Relaxed structures: amorphous W72Hf28

A learned potential made each cell by melting and quenching, and DFT then relaxed it at 0 K.

A cell of the glass, with its volume free (28 Hf and 72 W atoms), relaxed in r2SCAN:
100
Lattice="12.167 0 0 0 12.167 0 0 0 12.167" pbc="T T T"
W 3.362 5.774 0.139
W 6.289 2.256 0.295
Hf 9.772 6.288 0.344
W 2.347 11.024 0.354
W 7.58 8.011 0.488
W 12.068 8.335 0.48
Hf 11.398 3.345 0.792
Hf 6.409 5.273 0.904
W 1.735 1.437 1.109
W 3.875 3.296 1.142
W 5.013 7.8 1.232
Hf 11.928 11.069 1.172
W 8.947 2.006 1.816
W 2.17 7.495 1.777
W 6.943 10.139 1.841
Hf 4.384 0.578 1.958
W 9.353 11.602 2.015
W 1.725 4.515 2.067
W 3.696 9.773 2.171
W 8.795 4.544 2.318
W 10.083 8.953 2.276
W 11.506 1.044 2.701
Hf 11.621 6.296 2.723
W 7.058 0.475 2.807
W 5.909 3.215 2.801
W 4.17 5.839 2.837
W 8.33 7.233 2.968
W 0.69 9.002 3.176
W 1.468 2.348 3.572
W 10.772 3.268 3.646
Hf 1.961 11.518 3.605
W 5.899 8.23 3.69
W 11.171 10.795 3.989
W 6.771 5.391 4.083
W 3.663 3.755 4.321
W 2.07 6.58 4.443
W 8.005 3.127 4.544
W 3.405 8.856 4.533
Hf 8.116 9.997 4.502
Hf 5.124 11.101 4.454
Hf 9.299 0.787 4.78
W 5.873 1.536 4.886
W 0.534 4.51 4.908
Hf 9.673 5.497 4.939
Hf 10.539 8.224 5.186
W 3.271 1.292 5.389
W 4.865 6.428 5.416
Hf 0.219 0.668 5.931
W 7.638 7.205 5.86
W 0.779 9.572 5.969
W 5.323 3.662 6.396
Hf 10.241 10.823 6.517
W 1.633 2.936 6.617
Hf 10.481 3.274 6.59
Hf 5.747 9.158 6.648
W 2.88 5.126 6.748
Hf 2.967 10.942 6.828
Hf 0.51 6.765 6.881
W 3.182 7.826 6.937
W 7.665 2.097 7.01
W 7.677 4.76 6.957
W 7.471 11.636 7.029
W 8.507 8.964 7.519
Hf 5.028 0.918 7.716
W 9.887 0.847 7.957
Hf 9.888 6.241 7.988
W 11.14 8.881 8.154
Hf 5.38 6.16 8.255
W 2.272 1.191 8.397
W 0.675 4.666 8.568
W 0.071 11.542 8.552
W 3.664 3.488 8.682
W 1.597 9.018 8.663
Hf 11.942 2.227 9.146
W 9.158 3.247 9.131
W 6.388 3.302 9.088
W 4.282 8.933 9.151
W 6.007 11.039 9.247
W 2.672 6.294 9.419
W 9.237 10.83 9.426
W 7.571 0.939 9.62
W 2.842 11.086 9.795
W 0.108 7.127 9.893
Hf 7.167 8.72 9.938
Hf 7.752 5.736 10.196
W 9.863 7.968 10.269
W 10.816 4.732 10.432
W 12.106 10.043 10.652
Hf 4.247 1.209 10.824
W 4.882 4.332 10.81
W 5.182 7.107 10.938
W 1.018 0.487 10.978
Hf 1.882 3.488 11.053
Hf 10.212 0.662 11.323
W 2.473 8.433 11.353
W 8.514 3.284 11.618
Hf 5.026 10.228 11.758
W 9.457 9.882 12.027
W 7.411 11.916 11.958
W 0.622 5.867 12.101

A cell of the glass, with its volume free (28 Hf and 72 W atoms), relaxed in r2SCAN:
100
Lattice="12.1619 0 0 0 12.1619 0 0 0 12.1619" pbc="T T T"
W 1.772 8.93 0.14
W 11.014 8.537 0.259
W 9.577 0.463 0.402
W 3.815 4.179 0.496
W 8.437 4.865 0.739
W 4.613 11.321 0.683
W 0.996 4.824 0.916
W 10.709 6.013 1.232
Hf 7 10.768 1.402
W 1.863 2.539 1.533
Hf 8.114 7.689 1.543
W 3.635 6.635 1.649
W 9.818 10.265 1.743
Hf 2.232 11.972 1.654
W 0.91 7.236 1.878
Hf 5.039 1.845 2.005
W 7.871 2.553 2.038
Hf 10.669 3.007 2.112
W 11.705 0.221 2.376
W 0.309 9.74 2.42
Hf 6.199 5.244 2.622
W 2.883 9.144 2.725
W 3.263 3.995 3.038
W 9.002 0.294 3.065
Hf 5.552 8.305 3.082
W 10.427 7.784 3.362
W 9.284 5.178 3.471
W 4.507 11.079 3.455
Hf 0.244 5.211 3.708
W 8.08 9.761 3.766
W 0.877 1.994 3.868
W 3.476 1.33 4.328
W 10.746 10.466 4.292
Hf 3.204 6.463 4.42
W 8.555 2.568 4.518
Hf 6.331 0.639 4.629
W 7.856 7.249 4.628
Hf 1.54 11.224 4.58
W 10.933 0.848 4.976
Hf 5.533 3.706 4.957
Hf 0.637 8.297 5.08
W 3.733 9.178 5.33
W 2.319 3.566 5.424
W 8.642 11.586 5.727
W 8.167 4.933 5.841
W 6.511 9.722 5.828
Hf 11.065 3.496 5.932
W 10.488 6.356 5.898
W 5.471 7.026 6.075
W 9.595 8.802 6.105
W 4.052 11.621 6.185
W 1.079 5.657 6.395
Hf 1.275 1.026 6.692
W 7.456 2.234 6.812
W 4.491 2.159 6.893
W 3.904 4.994 7.025
W 2.906 7.609 7.139
Hf 11.433 10.724 7.143
W 9.729 0.951 7.373
W 2.089 10.269 7.601
W 6.315 12.114 7.579
Hf 7.581 7.505 7.708
W 6.396 4.612 7.777
W 0.111 7.761 7.918
W 1.93 3.257 8.02
Hf 4.961 9.616 8.266
Hf 8.205 10.362 8.339
W 11.842 4.876 8.489
W 3.76 0.437 8.632
W 8.968 3.596 8.585
W 9.707 6.14 8.615
W 2.2 5.797 8.927
Hf 11.344 2.189 9.083
Hf 5.037 6.808 9.308
W 10.166 8.68 9.287
W 1.099 0.254 9.376
Hf 6.275 2.235 9.449
W 8.453 0.718 9.659
W 2.521 8.342 9.689
W 4.378 4.211 9.943
W 0.328 9.741 9.876
W 10.595 11.586 9.904
W 7.475 5.055 10.198
W 5.924 11.327 10.368
W 7.093 8.536 10.457
Hf 1.458 3.695 10.677
Hf 0.058 6.763 10.73
Hf 2.857 10.941 10.697
W 10.64 4.485 11.045
W 9.097 6.982 11.159
Hf 3.871 1.576 11.32
W 8.82 2.719 11.335
W 8.788 10.293 11.324
W 2.9 6.322 11.406
Hf 12.116 1.563 11.917
Hf 4.706 8.737 11.931
W 6.84 0.868 11.976
W 6.231 3.464 12.08
W 5.816 6.173 12.094
W 11.959 10.989 12.142

A cell of the glass, with its volume free (28 Hf and 72 W atoms), relaxed in r2SCAN:
100
Lattice="12.1549 0 0 0 12.1549 0 0 0 12.1549" pbc="T T T"
Hf 11.483 10.486 0.135
W 3 7.074 0.151
W 4.197 1.259 0.523
W 10.23 1.69 0.5
W 5.712 6.767 0.54
W 7.123 1.103 1.145
Hf 0.563 3.219 1.233
W 8.485 3.685 1.257
Hf 3.538 4.229 1.252
W 9.241 9.271 1.45
W 8.797 6.484 1.534
Hf 4.441 9.232 1.468
W 1.05 5.893 1.565
W 11.205 7.613 1.632
W 1.505 8.637 1.689
W 2.065 11.333 1.71
W 7.006 10.569 2.019
W 0.034 0.633 2.268
Hf 6.387 4.995 2.538
Hf 9.513 11.99 2.533
W 5.63 2.393 2.709
W 6.998 7.82 2.782
W 2.73 1.95 2.91
Hf 4.61 11.845 2.899
Hf 3.738 6.797 3.097
Hf 10.896 4.852 3.221
W 8.629 2.415 3.416
Hf 11.81 10.106 3.403
W 1.687 4.445 3.66
W 2.781 9.667 3.803
W 9.931 7.573 3.883
W 8.546 10.021 4.105
W 6.899 0.227 4.222
W 0.074 2.388 4.229
W 4.282 4.009 4.18
Hf 0.913 7.24 4.277
W 5.661 9.246 4.346
W 8.292 5.413 4.356
W 2.034 0.029 4.493
W 4.55 1.489 5.226
W 6.925 3.204 5.198
W 5.73 6.278 5.165
W 9.947 3.122 5.482
W 8.025 7.932 5.556
W 2.936 5.534 5.783
W 3.553 8.133 5.788
Hf 9.05 0.606 5.891
W 10.354 9.96 5.918
W 2.382 2.699 5.978
Hf 4.48 10.913 6.008
Hf 12.081 0.582 6.305
W 11.312 7.531 6.292
Hf 1.156 9.961 6.262
Hf 0.252 4.469 6.371
W 9.7 5.406 6.574
W 7.589 10.525 6.659
W 5.037 3.942 6.823
W 6.365 0.779 7.146
W 6.072 8.547 7.135
W 7.209 5.735 7.234
W 2.646 0.266 7.263
W 1.514 7.093 7.362
W 7.744 2.917 7.802
Hf 10.467 2.506 8.127
Hf 4.496 6.585 8.059
Hf 9.31 7.981 8.081
W 10.51 11.223 8.1
W 4.384 2.036 8.333
Hf 3.107 9.445 8.45
W 2.887 4.495 8.464
W 8.38 0.388 8.937
Hf 1.352 2.225 8.914
Hf 12.07 8.942 9.118
W 0.972 11.552 9.083
W 11.698 5.834 9.176
W 9.092 5.078 9.283
W 6.167 4.217 9.418
Hf 6.457 10.47 9.358
Hf 7.014 7.261 9.711
W 2.255 7.072 9.806
Hf 3.657 12.119 9.978
W 9.221 9.923 10.143
W 10.788 0.514 10.342
W 6.271 1.292 10.326
W 11.414 3.234 10.477
W 8.604 2.63 10.717
W 3.654 2.908 10.743
W 4.741 8.579 10.715
W 4.488 5.536 10.774
W 9.807 7.503 11.007
W 1.538 4.773 11.068
Hf 2.195 9.83 11.309
W 0.31 7.444 11.516
W 7.659 5.397 11.587
Hf 1.241 0.942 11.717
W 8.38 11.745 11.694
W 7.181 8.92 11.988
W 5.548 11.23 12.026
W 6.005 3.359 12.129
Hf 10.705 5.089 12.124

A cell of the glass, with its volume free (28 Hf and 72 W atoms), relaxed in r2SCAN:
100
Lattice="12.1469 0 0 0 12.1469 0 0 0 12.1469" pbc="T T T"
W 3.33 7.833 0.394
W 10.697 8.405 0.398
W 5.423 2.858 0.459
W 11.409 1.258 0.621
W 4.25 5.389 0.618
Hf 8.664 3.047 0.685
Hf 0.826 6.032 0.908
W 9.029 0.083 1.176
W 4.3 0.35 1.155
W 1.04 9.252 1.22
Hf 6.135 7.699 1.376
W 1.65 0 1.625
Hf 8.902 6.397 1.878
W 8.585 9.317 1.883
W 6.554 10.981 1.943
W 10.877 4.443 2.07
W 3.873 9.753 2.151
Hf 11.067 10.876 2.223
W 6.216 4.69 2.251
Hf 0.857 2.79 2.431
W 3.706 2.44 2.723
W 2.818 4.966 2.797
W 9.996 1.832 2.914
Hf 6.733 1.672 3.016
Hf 11.436 8.009 3.034
W 2.028 7.605 3.131
W 4.557 7 3.454
Hf 8.512 4.114 3.735
W 4.372 11.841 3.674
W 0.416 5.552 3.881
Hf 1.421 10.389 3.893
W 7.132 6.632 4.015
Hf 8.789 11.502 4.108
Hf 6.356 9.4 4.285
W 11.633 0.414 4.35
W 4.766 4.465 4.434
W 9.209 8.657 4.463
W 2.122 0.942 4.593
W 10.074 6.204 4.844
W 3.621 9.034 4.833
W 11.147 3.519 4.891
W 4.54 1.968 5.338
Hf 2.074 3.594 5.288
W 9.106 2.028 5.529
W 0.564 8.116 5.646
W 10.982 10.18 5.634
W 2.535 6.285 5.895
Hf 6.777 3.703 6.036
Hf 6.746 0.228 6.089
Hf 5.272 6.889 6.287
W 3.766 11.609 6.324
W 0.262 1.74 6.384
W 12.012 5.468 6.616
W 7.93 6.981 6.627
W 8.224 9.925 6.635
W 1.059 11.306 6.578
W 5.565 9.647 7.04
W 9.934 0.18 7.08
W 4.197 4.158 7.13
W 9.28 4.803 7.074
W 2.845 8.962 7.181
W 10.281 7.841 7.287
W 2.75 1.542 7.558
W 5.38 1.862 8.031
W 8.082 2.179 8.007
Hf 10.905 2.921 8.167
W 12.132 9.614 8.295
W 1.052 7.21 8.402
Hf 1.681 4.084 8.498
W 3.763 6.303 8.485
W 6.475 4.809 8.665
W 9.756 10.556 8.84
W 4.828 11.246 8.823
W 7.392 11.767 8.94
W 12.101 0.582 9.09
Hf 7.131 8.795 9.084
W 11.304 5.644 9.232
Hf 2.111 11.185 9.218
W 8.499 6.418 9.272
Hf 3.62 8.678 9.772
W 9.123 4.012 9.949
W 10.433 8.209 9.949
W 4.409 4.047 10.199
W 6.835 2.615 10.278
Hf 9.626 1.063 10.392
Hf 4.143 1.134 10.574
W 2.398 5.988 10.655
W 5.4 6.898 10.676
W 0.909 8.218 10.92
Hf 11.734 10.852 11.207
W 1.41 1.097 11.349
Hf 11.908 3.561 11.258
W 8.766 10.311 11.428
W 8.075 7.813 11.55
Hf 5.599 9.978 11.596
Hf 7.063 5.181 11.702
W 10.19 5.846 11.655
Hf 6.869 0.502 11.892
W 2.753 10.565 11.893
W 2.692 3.276 12.134

A cell of the glass, with its volume free (28 Hf and 72 W atoms), relaxed in r2SCAN:
100
Lattice="12.1627 0 0 0 12.1627 0 0 0 12.1627" pbc="T T T"
Hf 12.068 0.723 0.511
W 7.202 2.526 0.459
W 10.627 5.386 0.506
W 5.88 5.057 0.605
W 4.62 2.576 0.926
Hf 8.858 0.218 1.002
W 3.12 0.378 1.243
W 4.149 9.83 1.236
W 2.036 2.883 1.394
W 1.023 5.425 1.376
W 11.753 7.776 1.432
Hf 8.847 7.608 1.545
W 7.119 10.061 1.658
W 3.636 5.127 1.925
W 2.366 7.722 1.911
Hf 1.177 10.46 1.879
W 11.586 3.126 2.066
W 8.194 4.736 2.055
W 5.59 0.243 2.202
W 10.033 10.109 2.335
Hf 5.619 7.548 2.43
W 9.261 2.447 2.775
W 10.683 5.462 3.12
W 1.241 1.286 3.267
W 6.831 2.301 3.457
Hf 10.952 0.28 3.628
Hf 3.864 2.409 3.702
Hf 5.712 4.896 3.788
W 3.297 11.692 3.787
Hf 7.959 11.817 3.794
W 3.15 9.085 3.937
W 5.549 10.217 3.883
Hf 1.312 4.258 4.021
W 0.646 7.196 4.114
W 10.359 8.104 4.076
W 7.915 9.083 4.07
W 3.157 6.375 4.247
W 8.061 6.546 4.223
W 0.698 9.911 4.584
W 11.164 2.9 4.862
W 8.508 4.061 4.872
W 5.544 0.523 5.185
W 5.418 7.761 5.213
W 1.198 0.139 5.596
W 10.397 5.837 5.711
Hf 10.153 10.548 5.792
Hf 8.705 1.474 6.038
W 6.093 3.137 5.959
W 3.958 5.292 6.395
W 6.757 5.815 6.434
W 3.737 10.73 6.352
W 1.013 2.635 6.526
Hf 2.519 8.018 6.509
W 11.621 8.147 6.473
Hf 6.781 10.569 6.471
Hf 3.792 2.037 6.787
Hf 0.947 5.591 6.842
Hf 8.57 8.139 6.8
W 0.792 10.348 7.279
W 10.832 3.574 7.368
Hf 11.286 0.503 7.548
W 8.21 4.029 7.645
Hf 5.287 8.041 7.889
W 6.606 1.581 8.065
W 10.544 6.464 8.296
W 8.654 11.517 8.296
Hf 2.235 0.451 8.409
Hf 5.258 4.404 8.52
W 10.561 9.797 8.741
W 5.138 11.342 8.663
W 2.858 9.72 8.808
W 0.595 8.174 8.881
W 9.275 2.046 8.953
Hf 1.958 3.704 8.95
W 7.936 6.322 9.011
W 3.004 6.827 9.249
Hf 7.347 9.313 9.456
W 11.921 1.896 9.748
W 10.22 4.529 9.976
W 0.575 11.147 10.094
W 7.335 3.524 10.223
Hf 4.816 1.737 10.29
W 5.713 6.463 10.334
W 10.229 12.137 10.441
W 7.568 0.674 10.495
W 4.614 9.123 10.562
Hf 0.59 6.092 10.687
Hf 10.084 7.692 10.821
W 3.177 11.375 10.967
W 2.136 1.651 11.062
Hf 3.304 4.447 11.289
Hf 1.743 8.815 11.446
W 8.676 10.237 11.547
W 0.294 3.543 11.613
W 8.167 5.53 11.617
W 9.735 2.644 11.799
W 5.856 11.405 11.874
W 6.628 8.232 11.994
W 3.907 7.049 12.126
W 11.197 10.039 12.105

A cell of the glass, with its volume free (28 Hf and 72 W atoms), relaxed in r2SCAN:
100
Lattice="12.1531 0 0 0 12.1531 0 0 0 12.1531" pbc="T T T"
Hf 9.216 9.146 0.078
W 10.736 3.609 0.482
W 1.866 8.722 0.507
W 10.315 6.316 0.643
W 12.054 1.18 0.783
W 6.516 8.006 0.829
Hf 3.454 4.23 0.994
W 8.064 2.973 1.127
W 2.538 1.465 1.212
Hf 0.951 6.164 1.182
Hf 4.898 12.055 1.411
W 3.79 6.931 1.561
W 1.59 11.008 1.745
W 7.828 0.51 1.801
W 4.33 9.499 1.833
Hf 6.363 5.148 1.956
W 0.635 3.505 2.13
W 11.613 8.785 2.096
W 5.174 2.344 2.291
W 10.66 11.338 2.317
W 10.168 1.829 2.719
W 9.577 4.431 2.774
Hf 8.858 7.284 2.758
Hf 7.495 10.084 2.752
W 0.764 0.895 3.293
W 5.7 7.541 3.271
W 11.548 6.142 3.458
Hf 2.257 8.341 3.527
W 2.651 2.69 3.664
W 1.944 5.388 3.898
W 3.197 11.607 3.857
W 6.08 0.244 3.962
W 4.545 4.472 3.989
Hf 7.331 2.937 4.138
W 0.625 10.522 4.293
W 8.718 0.286 4.374
W 5.02 9.786 4.521
W 0.007 3.113 4.663
W 7.027 5.645 4.789
Hf 9.971 9.751 4.78
W 11.191 0.34 5.185
W 4.595 1.996 5.237
Hf 7.515 8.216 5.242
W 9.69 5.436 5.273
W 0.038 7.918 5.271
Hf 4.425 6.962 5.625
W 9.663 2.591 5.708
W 7.282 10.924 5.872
Hf 1.853 0.702 6.074
W 0.011 5.23 6.216
Hf 2.508 3.815 6.435
W 4.684 11.745 6.436
Hf 2.819 9.633 6.482
W 7.05 1.46 6.65
W 1.886 6.95 6.799
Hf 5.485 4.273 6.883
W 10.087 7.436 6.904
Hf 12.015 10.119 7.008
W 5.712 9.216 7.243
W 9.525 11.902 7.152
Hf 11.809 2.376 7.336
Hf 8.214 4.268 7.426
W 7.005 6.887 7.479
W 8.527 9.438 7.715
W 4.297 1.718 7.902
W 10.623 4.637 8.372
W 0 7.236 8.544
Hf 4.134 7.194 8.711
W 6.69 11.796 8.674
W 2.573 11.851 8.712
W 1.14 4.692 8.818
W 9.16 1.731 8.876
W 1.895 2.203 8.946
W 6.507 2.632 9.125
Hf 11.598 12.063 9.18
W 4.522 10.288 9.261
W 10.628 9.294 9.36
W 6.63 5.413 9.489
Hf 3.904 4.176 9.693
Hf 9.346 6.752 9.71
Hf 1.64 9.356 9.686
W 8.794 11.082 9.941
Hf 6.796 8.411 9.997
W 11.525 2.629 10.219
W 8.853 3.744 10.58
Hf 4.307 1.313 10.813
W 11.717 5.352 10.75
W 2.289 6.511 10.924
W 1.343 0.451 11.002
W 7.138 1.25 11.285
W 11.826 7.948 11.325
W 4.22 8.567 11.341
W 5.105 6.147 11.474
W 1.415 3.392 11.558
W 6.058 3.684 11.638
W 3.178 10.907 11.584
Hf 6.425 10.699 11.72
Hf 9.722 0.791 11.816
W 11.922 10.575 11.941
W 7.897 5.988 11.999
